Relaxed structures: P3121 BaZnO2(10-10) on I4/mmm Bi2O2Se(101)

2 cells of BaZnO2(10-10) on 3 of Bi2O2Se(101), with [1-213] along [1-3-1]; the film is strained by −0.6% and −4.3% in the plane and +2.7% along its normal. The learned potential PET-MAD placed the film on the substrate, for up to three pairs of terminations. DFT then relaxed up to 6 Å on each side of the interface, with the rest of the substrate held and the rest of the film rigid, and the same atoms of each slab alone.

The strained slab of P3121 BaZnO2(10-10) alone (24 Ba, 48 O and 24 Zn atoms), relaxed in r2SCAN+rVV10:
96
Lattice="-5.8267 -6.4131 0 5.8267 -6.4131 0 0 0 33.6" pbc="T T F"
O 2.371 -9.502 6.834
O 2.372 -3.092 6.834
Zn -1.805 -10.197 7.171
Ba -4.511 -5.569 7.155
Ba 1.325 -5.572 7.151
Zn -1.808 -3.787 7.17
O -1.953 -5.632 7.812
O 3.883 -5.631 7.809
O -0.305 -9.916 8.346
O -0.305 -3.507 8.343
Zn 1.48 -8.996 8.498
Zn 1.478 -2.586 8.497
O -4.603 -7.168 8.96
O 1.226 -7.164 8.96
Ba -1.443 -7.707 9.374
Ba 4.386 -7.709 9.374
Zn -1.654 -10.976 9.503
Zn -1.655 -4.563 9.503
O 2.562 -9.878 10.009
O 2.562 -3.466 10.008
O -1.203 -5.563 11.028
O 4.625 -5.563 11.027
Ba -4.34 -5.878 11.205
Ba 1.486 -5.878 11.205
Zn 1.694 -9.069 11.611
O -0.057 -8.295 11.646
Zn 1.695 -2.656 11.61
O -0.057 -1.882 11.646
O -2.959 -7.718 12.496
O 2.867 -7.718 12.496
Zn -1.224 -6.925 12.485
Zn 4.603 -6.925 12.485
Ba -1.433 -10.134 12.891
Ba -1.433 -3.721 12.891
O 1.773 -10.426 13.116
O 1.773 -4.013 13.116
O -0.377 -6.153 14.017
O 5.45 -6.153 14.017
Zn 0.956 -11.202 14.665
Ba 1.422 -7.996 14.667
Zn 0.956 -4.789 14.665
Ba 1.422 -1.583 14.667
O -0.382 -9.843 15.312
O -0.382 -3.43 15.312
O -4.054 -5.567 16.211
O 1.772 -5.567 16.211
Ba -1.433 -5.861 16.439
Ba 4.394 -5.861 16.439
Zn -1.226 -9.07 16.846
O -2.961 -8.277 16.832
O 2.866 -8.277 16.832
Zn -1.226 -2.657 16.846
O -0.046 -7.718 17.712
Zn -4.137 -6.925 17.701
Zn 1.69 -6.925 17.701
O -0.046 -1.305 17.712
Ba 1.48 -10.134 18.107
Ba 1.48 -3.721 18.107
O -1.14 -10.426 18.332
O -1.14 -4.013 18.332
O -3.29 -6.153 19.233
O 2.537 -6.153 19.233
Ba -1.491 -7.996 19.883
Ba 4.335 -7.996 19.883
Zn -1.958 -4.789 19.881
Zn 3.869 -4.789 19.881
O 2.531 -9.843 20.528
O 2.531 -3.43 20.528
O -1.164 -5.59 21.425
O 4.662 -5.59 21.425
Ba -4.353 -5.883 21.639
Ba 1.473 -5.883 21.639
Zn 1.692 -9.085 22.072
O -0.043 -8.277 22.06
Zn 1.692 -2.672 22.072
O -0.043 -1.864 22.06
Zn -1.247 -6.941 22.918
Zn 4.58 -6.941 22.918
O -2.974 -7.737 22.963
O 2.853 -7.737 22.963
Ba -1.425 -10.148 23.33
Ba -1.425 -3.735 23.33
O 1.75 -10.458 23.504
O 1.75 -4.045 23.504
O -0.428 -6.22 24.493
O 5.399 -6.22 24.493
Zn 1.004 -11.229 25.102
Ba 1.35 -8.028 25.117
Zn 1.004 -4.816 25.102
Ba 1.35 -1.615 25.117
O -0.375 -9.938 25.75
O -0.375 -3.525 25.75
O -3.762 -5.835 26.293
O 2.065 -5.835 26.293
Ba -1.435 -5.521 26.759
Ba 4.392 -5.521 26.759

The interface (24 Ba, 36 Bi, 84 O, 18 Se and 24 Zn atoms), relaxed in r2SCAN+rVV10:
186
Lattice="-5.8267 -6.4131 0 5.8267 -6.4131 0 0 0 56" pbc="T T F"
Bi -0.015 -11.469 6.789
Bi -1.958 -5.056 6.789
Bi 1.927 -5.055 6.789
O -1.944 -10.233 6.965
O 1.941 -10.233 6.965
O -0.001 -3.82 6.965
Se -3.879 -6.99 7.889
Se 0.006 -6.99 7.889
Se 3.89 -6.99 7.889
O -0.001 -10.595 8.768
O -1.943 -4.182 8.768
O 1.942 -4.182 8.768
Bi -1.945 -9.4 8.978
Bi 1.94 -9.4 8.978
Bi -0.003 -2.987 8.978
Bi -0.001 -12.366 10.364
Bi -1.943 -5.953 10.364
Bi 1.941 -5.953 10.364
O -3.884 -4.659 10.649
O 0 -4.659 10.649
O 3.885 -4.659 10.649
Se -3.884 -8.121 11.569
Se 0 -8.121 11.569
Se 3.885 -8.121 11.569
O 0 -11.621 12.495
O -1.942 -5.208 12.495
O 1.942 -5.208 12.495
Bi -1.942 -10.419 12.877
Bi 1.942 -10.419 12.877
Bi 0 -4.006 12.877
Bi -1.942 -6.998 13.964
Bi 1.942 -6.998 13.964
Bi 0 -0.585 13.964
O -3.884 -5.796 14.346
O 0 -5.796 14.346
O 3.885 -5.796 14.346
Se 0 -9.297 15.271
Se -1.942 -2.884 15.271
Se 1.942 -2.884 15.271
O 0 -12.798 16.197
O -1.942 -6.384 16.197
O 1.942 -6.384 16.197
Bi -3.884 -5.182 16.579
Bi 0 -5.182 16.579
Bi 3.885 -5.182 16.579
Bi -1.942 -8.175 17.666
Bi 1.942 -8.175 17.666
Bi 0 -1.762 17.666
O -3.885 -6.973 18.048
O 0 -6.973 18.048
O 3.885 -6.973 18.048
Se 0 -10.473 18.973
Se -1.942 -4.06 18.973
Se 1.942 -4.06 18.973
O -1.942 -7.561 19.899
O 1.942 -7.561 19.899
O 0 -1.148 19.899
Bi -3.884 -6.359 20.281
Bi 0 -6.359 20.281
Bi 3.885 -6.359 20.281
Bi -1.942 -9.351 21.368
Bi 1.942 -9.351 21.368
Bi 0 -2.938 21.368
O -3.884 -8.149 21.75
O 0 -8.149 21.75
O 3.885 -8.149 21.75
Se 0.007 -11.685 22.644
Se -1.943 -5.257 22.655
Se 1.939 -5.236 22.651
O -1.951 -8.698 23.591
O 1.94 -8.701 23.579
O 0.013 -2.267 23.581
Bi -3.894 -7.402 23.822
Bi 0.032 -7.524 23.916
Bi 3.856 -7.502 23.918
Bi -1.994 -10.47 25.184
Bi 0.038 -4.029 25.156
Bi 1.97 -10.489 25.291
O 0.027 -9.32 25.419
O -1.955 -2.853 25.428
O 1.942 -2.758 25.414
Se 1.941 -6.211 26.402
Se -5.772 -6.36 26.53
Se -2.011 -6.233 26.684
O -1.989 -9.613 27.202
O 0.017 -3.281 27.2
O 1.962 -9.736 27.372
Bi -3.824 -8.246 27.357
Bi -0.082 -8.563 27.532
Bi -1.868 -2.12 27.582
Ba 0.637 -4.916 29.278
O -0.184 -9.625 29.436
Ba -4.217 -4.982 29.587
O -1.264 -3.054 29.556
Zn 0.108 -1.837 30.156
Zn 0.564 -8.176 30.46
O -0.625 -6.765 30.489
O 5.68 -6.544 30.767
O 1.297 -2.868 31.246
Ba -1.897 -9.568 31.488
O 1.628 -9.043 31.652
O 2.564 -5.491 31.913
Zn -1.513 -6.255 32.119
Zn 4.337 -6.17 32.095
O -3.224 -5.384 32.102
Ba -1.772 -3.099 32.07
Zn 1.39 -4.175 32.798
Zn 1.295 -10.521 32.946
O -0.468 -11.134 33.049
O -0.311 -4.986 33.109
Ba -4.604 -7.308 33.261
O -1.543 -7.693 33.481
Ba 1.137 -7.242 33.462
O 4.402 -7.496 33.656
O 2.172 -3.32 34.372
O 2.246 -9.76 34.476
Zn -2.302 -8.39 35.129
Zn 3.525 -8.39 35.129
Ba -1.835 -5.185 35.131
Ba 3.992 -5.185 35.131
O -3.639 -7.032 35.776
O 2.187 -7.032 35.776
O -1.485 -9.169 36.675
O -1.485 -2.756 36.675
Ba 1.137 -9.463 36.904
Ba 1.137 -3.05 36.904
O -0.391 -11.878 37.297
Zn -4.483 -6.259 37.31
Zn 1.344 -6.259 37.31
O -0.391 -5.465 37.297
Zn -1.567 -10.527 38.166
O -3.303 -4.907 38.176
O 2.524 -4.907 38.176
Zn -1.567 -4.114 38.166
Ba -1.777 -7.323 38.572
Ba 4.05 -7.323 38.572
O -4.397 -7.615 38.796
O 1.429 -7.615 38.796
O -0.72 -9.755 39.698
O -0.72 -3.342 39.698
Ba 1.078 -11.598 40.347
Zn 0.612 -8.39 40.345
Ba 1.078 -5.185 40.347
Zn 0.612 -1.977 40.345
O -0.726 -7.032 40.992
O 5.101 -7.032 40.992
O 1.429 -9.169 41.891
O 1.429 -2.756 41.891
Ba -1.776 -9.463 42.12
Ba -1.776 -3.05 42.12
Zn -1.57 -6.259 42.527
Zn 4.257 -6.259 42.527
O -3.304 -5.465 42.513
O 2.522 -5.465 42.513
O -0.39 -11.32 43.392
Zn 1.346 -10.527 43.382
O -0.39 -4.907 43.392
Zn 1.346 -4.114 43.382
Ba -4.69 -7.323 43.788
Ba 1.136 -7.323 43.788
O -1.484 -7.615 44.012
O 4.343 -7.615 44.012
O 2.257 -9.748 44.88
O 2.257 -3.335 44.88
Ba -1.852 -5.253 45.463
Ba 3.974 -5.252 45.463
Zn -2.372 -8.331 45.59
Zn 3.454 -8.33 45.59
O -3.714 -6.946 46.157
O 2.113 -6.946 46.157
O -1.518 -8.888 47.248
O -1.518 -2.475 47.248
Ba 1.121 -9.435 47.374
Ba 1.121 -3.022 47.374
O -0.42 -11.76 47.703
O -0.42 -5.347 47.703
Zn -4.557 -6.267 47.873
Zn 1.269 -6.267 47.873
Zn -1.752 -10.485 48.194
Zn -1.752 -4.072 48.194
O -3.278 -4.942 48.629
O 2.549 -4.942 48.629
O -4.405 -7.731 49.082
O 1.422 -7.731 49.082
Ba -1.914 -7.137 49.215
Ba 3.913 -7.137 49.215

The strained slab of P3121 BaZnO2(10-10) alone (24 Ba, 48 O and 24 Zn atoms), relaxed in r2SCAN+rVV10:
96
Lattice="-5.8267 -6.4131 0 5.8267 -6.4131 0 0 0 33.6" pbc="T T F"
O -0.588 -9.882 6.91
O -0.588 -3.469 6.91
Ba 1.21 -11.454 7.258
Ba 1.209 -5.041 7.258
Zn 0.276 -8.41 7.573
Zn 0.276 -1.997 7.574
O -0.337 -6.768 8.162
O 5.489 -6.768 8.162
O 1.481 -9.156 8.915
O 1.481 -2.743 8.915
Ba -1.829 -9.512 9.235
Ba -1.829 -3.099 9.235
O -3.25 -5.431 9.495
O 2.577 -5.431 9.495
Zn -1.512 -6.225 9.58
Zn 4.315 -6.225 9.58
Zn 1.347 -10.512 10.396
Zn 1.347 -4.099 10.396
O -0.371 -11.285 10.522
O -0.371 -4.872 10.522
Ba -4.664 -7.284 10.797
Ba 1.163 -7.284 10.797
O -1.489 -7.593 11.043
O 4.338 -7.593 11.043
O 2.222 -9.747 11.921
O 2.222 -3.334 11.921
Zn -2.299 -8.389 12.601
Zn 3.528 -8.389 12.601
Ba -1.833 -5.184 12.603
Ba 3.994 -5.184 12.603
O -3.637 -7.031 13.248
O 2.19 -7.031 13.248
O -1.482 -9.168 14.147
O -1.482 -2.755 14.147
Ba 1.14 -9.462 14.375
Ba 1.14 -3.049 14.375
O -0.388 -11.877 14.768
Zn -4.481 -6.258 14.782
Zn 1.346 -6.258 14.782
O -0.388 -5.464 14.768
Zn -1.565 -10.525 15.637
O -3.301 -4.906 15.648
O 2.526 -4.906 15.648
Zn -1.565 -4.112 15.637
Ba -1.774 -7.322 16.043
Ba 4.052 -7.322 16.043
O -4.395 -7.614 16.268
O 1.432 -7.614 16.268
O -0.718 -9.754 17.169
O -0.718 -3.341 17.169
Ba 1.081 -11.597 17.819
Zn 0.614 -8.389 17.817
Ba 1.081 -5.184 17.819
Zn 0.614 -1.976 17.817
O -0.723 -7.031 18.464
O 5.103 -7.031 18.464
O 1.431 -9.168 19.363
O 1.431 -2.755 19.363
Ba -1.774 -9.462 19.591
Ba -1.774 -3.049 19.591
Zn -1.567 -6.258 19.998
Zn 4.26 -6.258 19.998
O -3.302 -5.464 19.985
O 2.525 -5.464 19.985
O -0.387 -11.319 20.864
Zn 1.348 -10.525 20.853
O -0.387 -4.906 20.864
Zn 1.348 -4.112 20.853
Ba -4.688 -7.322 21.259
Ba 1.139 -7.322 21.259
O -1.482 -7.614 21.484
O 4.345 -7.614 21.484
O 2.259 -9.747 22.352
O 2.259 -3.334 22.352
Ba -1.85 -5.251 22.934
Ba 3.977 -5.251 22.934
Zn -2.37 -8.329 23.062
Zn 3.457 -8.329 23.062
O -3.711 -6.944 23.629
O 2.115 -6.944 23.629
O -1.516 -8.887 24.72
O -1.516 -2.474 24.72
Ba 1.123 -9.434 24.846
Ba 1.123 -3.021 24.846
O -0.418 -11.758 25.175
O -0.418 -5.345 25.175
Zn -4.555 -6.265 25.345
Zn 1.272 -6.265 25.345
Zn -1.749 -10.484 25.666
Zn -1.749 -4.071 25.666
O -3.275 -4.941 26.101
O 2.552 -4.941 26.101
O -4.402 -7.73 26.554
O 1.424 -7.73 26.554
Ba -1.912 -7.136 26.686
Ba 3.915 -7.136 26.686

The interface (24 Ba, 36 Bi, 84 O, 18 Se and 24 Zn atoms), relaxed in r2SCAN+rVV10:
186
Lattice="-5.8267 -6.4131 0 5.8267 -6.4131 0 0 0 56" pbc="T T F"
Bi -0.015 -11.469 6.656
Bi -1.958 -5.056 6.656
Bi 1.927 -5.055 6.656
O -1.944 -10.233 6.832
O 1.941 -10.233 6.832
O -0.001 -3.82 6.832
Se -3.879 -6.99 7.756
Se 0.006 -6.99 7.756
Se 3.89 -6.99 7.756
O -0.001 -10.595 8.635
O -1.943 -4.182 8.635
O 1.942 -4.182 8.635
Bi -1.945 -9.4 8.844
Bi 1.94 -9.4 8.844
Bi -0.003 -2.987 8.844
Bi -0.001 -12.366 10.23
Bi -1.943 -5.953 10.23
Bi 1.941 -5.953 10.23
O -3.884 -4.659 10.515
O 0 -4.659 10.515
O 3.885 -4.659 10.515
Se -3.884 -8.121 11.436
Se 0 -8.121 11.436
Se 3.885 -8.121 11.436
O 0 -11.621 12.362
O -1.942 -5.208 12.362
O 1.942 -5.208 12.362
Bi -1.942 -10.419 12.744
Bi 1.942 -10.419 12.744
Bi 0 -4.006 12.744
Bi -1.942 -6.998 13.831
Bi 1.942 -6.998 13.831
Bi 0 -0.585 13.831
O -3.884 -5.796 14.213
O 0 -5.796 14.213
O 3.885 -5.796 14.213
Se 0 -9.297 15.138
Se -1.942 -2.884 15.138
Se 1.942 -2.884 15.138
O 0 -12.798 16.064
O -1.942 -6.384 16.064
O 1.942 -6.384 16.064
Bi -3.884 -5.182 16.446
Bi 0 -5.182 16.446
Bi 3.885 -5.182 16.446
Bi -1.942 -8.175 17.533
Bi 1.942 -8.175 17.533
Bi 0 -1.762 17.533
O -3.885 -6.973 17.915
O 0 -6.973 17.915
O 3.885 -6.973 17.915
Se 0 -10.473 18.84
Se -1.942 -4.06 18.84
Se 1.942 -4.06 18.84
O -1.942 -7.561 19.766
O 1.942 -7.561 19.766
O 0 -1.148 19.766
Bi -3.884 -6.359 20.148
Bi 0 -6.359 20.148
Bi 3.885 -6.359 20.148
Bi -1.942 -9.351 21.235
Bi 1.942 -9.351 21.235
Bi 0 -2.938 21.235
O -3.884 -8.149 21.617
O 0 -8.149 21.617
O 3.885 -8.149 21.617
Se 0.007 -11.672 22.511
Se -1.942 -5.269 22.504
Se 1.948 -5.232 22.543
O -0.005 -2.289 23.44
O -1.955 -8.708 23.466
O 1.969 -8.69 23.471
Bi 3.926 -7.432 23.714
Bi -3.902 -7.484 23.838
Bi -0.03 -7.479 23.761
Bi -1.948 -10.42 25.013
Bi -0.032 -4.07 25.045
Bi 1.966 -10.353 25.104
O 0.004 -9.264 25.249
O -1.893 -2.754 25.281
O 1.903 -2.895 25.379
Se -5.795 -6.377 26.249
Se -1.91 -6.412 26.158
Se 1.993 -6.184 26.648
O -1.923 -9.656 27.112
O 2.039 -9.555 27.135
O -0.106 -3.427 27.167
Bi 3.989 -8.206 27.265
Bi 0.011 -8.332 27.39
Bi 1.832 -2.514 27.649
Ba 4.382 -4.911 28.885
Ba -2.069 -4.717 28.892
O 1.988 -3.876 29.392
O -4.381 -4.931 29.509
O -0.337 -8.657 29.677
O -0.949 -2.297 29.928
Zn 0.763 -10.029 30.636
Ba 1.228 -6.708 30.557
Zn 0.484 -3.54 30.571
Ba -5.006 -6.887 30.792
O -0.634 -5.103 31.176
O -0.794 -11.265 31.371
O 1.426 -9.141 32.168
Ba -1.843 -8.938 32.177
O 1.276 -2.834 32.237
Ba -1.818 -2.513 32.418
O -3.327 -6.515 32.736
Zn -1.579 -5.746 32.75
O 2.472 -6.491 32.779
Zn 4.183 -5.669 32.862
O -0.465 -7.116 33.635
O -0.404 -0.612 33.642
Zn -4.492 -7.857 33.666
Zn 1.284 -7.841 33.658
Ba 1.098 -11.038 34.039
Ba 1.075 -4.64 34.082
O -1.523 -10.702 34.266
O -1.552 -4.383 34.256
O -3.662 -8.623 35.176
O 2.164 -8.623 35.176
Zn -2.33 -9.988 35.823
Ba -1.864 -6.781 35.825
Ba 3.963 -6.781 35.825
Zn -2.33 -3.575 35.823
O -3.668 -4.934 36.47
O 2.159 -4.934 36.47
O -1.513 -9.209 37.369
O -1.513 -2.796 37.369
Ba 1.108 -8.915 37.597
Ba 1.108 -2.502 37.597
O -0.42 -6.5 37.991
O 5.407 -6.5 37.991
Zn -4.512 -5.706 38.004
Zn 1.315 -5.706 38.004
Zn -1.596 -7.852 38.859
Zn 4.231 -7.852 38.859
O -3.332 -7.058 38.87
O 2.495 -7.058 38.87
Ba -1.806 -4.643 39.266
Ba 4.021 -4.643 39.266
O 1.401 -10.764 39.49
O 1.401 -4.351 39.49
O -0.749 -8.623 40.392
O -0.749 -2.21 40.392
Zn 0.583 -9.988 41.039
Ba -4.777 -6.781 41.041
Ba 1.049 -6.781 41.041
Zn 0.583 -3.575 41.039
O -0.755 -11.347 41.686
O -0.755 -4.934 41.686
O 1.4 -9.209 42.585
O 1.4 -2.796 42.585
Ba -1.805 -8.915 42.813
Ba -1.805 -2.502 42.813
O -3.333 -6.5 43.207
O 2.494 -6.5 43.207
Zn -1.598 -5.706 43.22
Zn 4.228 -5.706 43.22
Zn -4.507 -7.859 44.097
Zn 1.32 -7.859 44.097
O -0.418 -7.058 44.086
O -0.418 -0.645 44.086
Ba 1.092 -11.04 44.522
Ba 1.092 -4.627 44.522
O -1.589 -10.757 44.723
O -1.589 -4.344 44.723
O 2.04 -8.665 45.677
O 2.04 -2.252 45.677
Ba -1.854 -6.788 46.158
Ba 3.973 -6.788 46.158
Zn -2.355 -9.991 46.335
Zn -2.355 -3.578 46.335
O -3.694 -4.957 46.98
O 2.132 -4.957 46.98
O -1.464 -9.05 47.7
O -1.464 -2.637 47.7
Ba 1.004 -9.226 48.141
Ba 1.004 -2.813 48.141
O -0.35 -6.489 48.3
O 5.477 -6.489 48.3
Zn -4.359 -6.089 48.32
Zn 1.468 -6.089 48.32
Zn -1.722 -7.52 48.989
Zn 4.104 -7.52 48.989
O -3.496 -7.385 49.342
O 2.331 -7.385 49.342

The strained slab of P3121 BaZnO2(10-10) alone (24 Ba, 48 O and 24 Zn atoms), relaxed in r2SCAN+rVV10:
96
Lattice="-5.8267 -6.4131 0 5.8267 -6.4131 0 0 0 33.6" pbc="T T F"
Ba -1.814 -10.697 6.623
Ba -1.816 -4.284 6.624
O -4.182 -4.626 7.021
O 1.647 -4.625 7.022
O -0.745 -8.709 7.619
O -0.746 -2.296 7.619
Zn 0.644 -10.009 8.263
Ba -4.873 -6.802 8.273
Ba 0.955 -6.802 8.273
Zn 0.643 -3.596 8.263
O -0.826 -11.402 8.862
O -0.826 -4.989 8.862
O 1.38 -9.245 9.862
O 1.378 -2.831 9.863
Ba -1.807 -8.923 10.038
Ba -1.805 -2.51 10.039
O -3.365 -6.516 10.401
O 2.462 -6.516 10.402
Zn -1.638 -5.715 10.44
Zn 4.189 -5.715 10.44
Zn 1.308 -7.866 11.296
O -0.426 -7.054 11.289
Zn 1.308 -1.453 11.297
O -0.426 -0.64 11.29
Ba 1.09 -11.075 11.728
Ba 1.089 -4.662 11.728
O -1.539 -10.782 11.931
O -1.54 -4.37 11.931
O -3.665 -8.619 12.831
O 2.161 -8.619 12.831
Zn -2.333 -9.983 13.478
Ba -1.867 -6.776 13.481
Ba 3.96 -6.776 13.481
Zn -2.333 -3.57 13.478
O -3.671 -4.929 14.126
O 2.156 -4.929 14.126
O -1.517 -9.205 15.025
O -1.517 -2.791 15.025
Ba 1.105 -8.911 15.253
Ba 1.105 -2.498 15.253
O -0.423 -6.496 15.646
O 5.404 -6.496 15.646
Zn -4.515 -5.702 15.66
Zn 1.312 -5.702 15.66
Zn -1.599 -7.847 16.515
Zn 4.227 -7.847 16.515
O -3.335 -7.054 16.526
O 2.492 -7.054 16.526
Ba -1.809 -4.638 16.921
Ba 4.018 -4.638 16.921
O 1.397 -10.759 17.146
O 1.397 -4.346 17.146
O -0.752 -8.619 18.047
O -0.752 -2.205 18.047
Zn 0.58 -9.983 18.694
Ba -4.78 -6.776 18.697
Ba 1.046 -6.776 18.697
Zn 0.58 -3.57 18.694
O -0.758 -11.342 19.342
O -0.758 -4.929 19.342
O 1.397 -9.205 20.241
O 1.397 -2.791 20.241
Ba -1.808 -8.911 20.469
Ba -1.808 -2.498 20.469
O -3.336 -6.496 20.862
O 2.491 -6.496 20.862
Zn -1.602 -5.702 20.876
Zn 4.225 -5.702 20.876
O -0.422 -7.054 21.742
O -0.422 -0.64 21.742
Zn -4.51 -7.854 21.753
Zn 1.317 -7.854 21.753
Ba 1.089 -11.036 22.178
Ba 1.089 -4.623 22.178
O -1.592 -10.752 22.379
O -1.592 -4.339 22.379
O 2.037 -8.661 23.333
O 2.037 -2.248 23.333
Ba -1.857 -6.783 23.813
Ba 3.97 -6.783 23.813
Zn -2.358 -9.986 23.99
Zn -2.358 -3.573 23.99
O -3.698 -4.952 24.635
O 2.129 -4.952 24.635
O -1.467 -9.045 25.356
O -1.467 -2.632 25.356
Ba 1.001 -9.221 25.797
Ba 1.001 -2.808 25.797
O -0.353 -6.484 25.956
O 5.474 -6.484 25.956
Zn -4.362 -6.084 25.975
Zn 1.464 -6.084 25.975
Zn -1.726 -7.515 26.645
Zn 4.101 -7.515 26.645
O -3.499 -7.38 26.997
O 2.328 -7.38 26.997
